Relaxed point defects in KTl3Cr2V2F2Cl10 (P1)

Each is one defect in a periodic cell, named by the atoms that it adds and removes. Nearby atoms may have rearranged, and its site needn't be the most stable one. Unless it was free, the lattice is the bulk crystal's, which may come from another functional.

One V vacancy (Cl40Cr8F8K4Tl12V7, net moment 1 μB), relaxed in r2SCAN:
79
Lattice="-0.4004 -6.1538 -11.4752 -0.312 -13.6358 0.9752 -11.6641 20.245 -1.8376" pbc="T T T"
V -6.412 -2.842 -11.844
Cl -10.09 7.23 -11.842
Tl -9.682 4.048 -11.109
Tl -9.941 10.39 -11.144
Cl -10.45 0.28 -11.03
Cl -7.273 2.112 -10.701
Tl -4.457 0.588 -10.639
Cl -7.125 5.642 -10.615
Cl -7.327 -4.66 -10.46
Cr -11.964 13.907 -10.453
Cl -4.386 -2.953 -10.416
Tl -4.753 -6.737 -10.176
Cl -7.388 -1.295 -10.222
F -1.211 -5.317 -9.975
Cr -12.135 7.059 -9.845
Cl -4.39 -9.879 -9.69
Cl -1.126 -8.25 -9.719
F -1.212 -12.058 -9.44
V -6.178 3.813 -9.328
Cl -1.281 -15.084 -9.223
F -11.046 12.87 -9.117
V -6.331 -3.047 -8.874
Cl -11.244 8.931 -8.627
Cl -11.429 2.172 -8.424
F -11.413 5.98 -8.352
K -8.047 7.193 -8.087
Cl -5.231 2.051 -7.871
Tl -2.397 -2.845 -7.81
K -8.159 0.585 -7.845
Cl -8.145 3.866 -7.747
Cl -5.343 -4.826 -7.515
Cr -11.832 13.745 -7.496
Cl -8.294 -3.116 -7.35
Cl -5.337 -1.421 -7.316
Tl -2.667 -9.944 -7.098
Cl -2.113 -6.377 -7.09
Cl -5.438 -8.201 -6.756
V -6.136 3.7 -6.303
Cl -9.793 13.704 -6.342
Cl -2.578 -13.241 -6.155
V -6.27 -3.216 -5.905
Cl -6.947 8.663 -5.458
Cl -10.234 6.81 -5.423
Tl -9.729 10.445 -5.11
Cr -0.538 -13.316 -4.996
Cl -7.086 1.893 -4.911
Cl -4.117 3.559 -4.855
Cl -7.058 5.313 -4.678
Tl -10.005 3.317 -4.628
Cl -4.257 -3.374 -4.464
Tl -4.18 -0.127 -4.442
Cl -7.168 -1.562 -4.324
F -0.974 -5.573 -4.138
Cl -0.93 -1.736 -4.086
Tl -4.312 -6.655 -4.048
Cl -1.11 -8.543 -3.823
F -1.291 -12.419 -3.375
V -6.083 3.504 -3.345
Cl -11.1 15.502 -3.271
F -11.165 12.485 -3.041
V -6.225 -3.342 -2.878
Cl -11.212 8.657 -2.741
Cr -0.264 -6.64 -2.637
F -11.155 5.731 -2.523
Cl -8.011 10.341 -2.538
K -7.7 7.119 -2.078
Cr -0.398 -13.473 -2.042
Cl -5.051 1.752 -1.986
Cl -8.041 3.411 -1.812
Cl -5.09 5.118 -1.765
K -7.867 -0.03 -1.659
Cl -5.242 -5.15 -1.593
Cl -5.096 -1.644 -1.531
Cl -1.917 0.157 -1.489
Cr -11.819 13.416 -1.42
Tl -2.45 -9.931 -1.189
Tl -2.673 -3.545 -1.156
Cl -2.286 -6.771 -0.645
Cr -0.32 -13.666 0.897
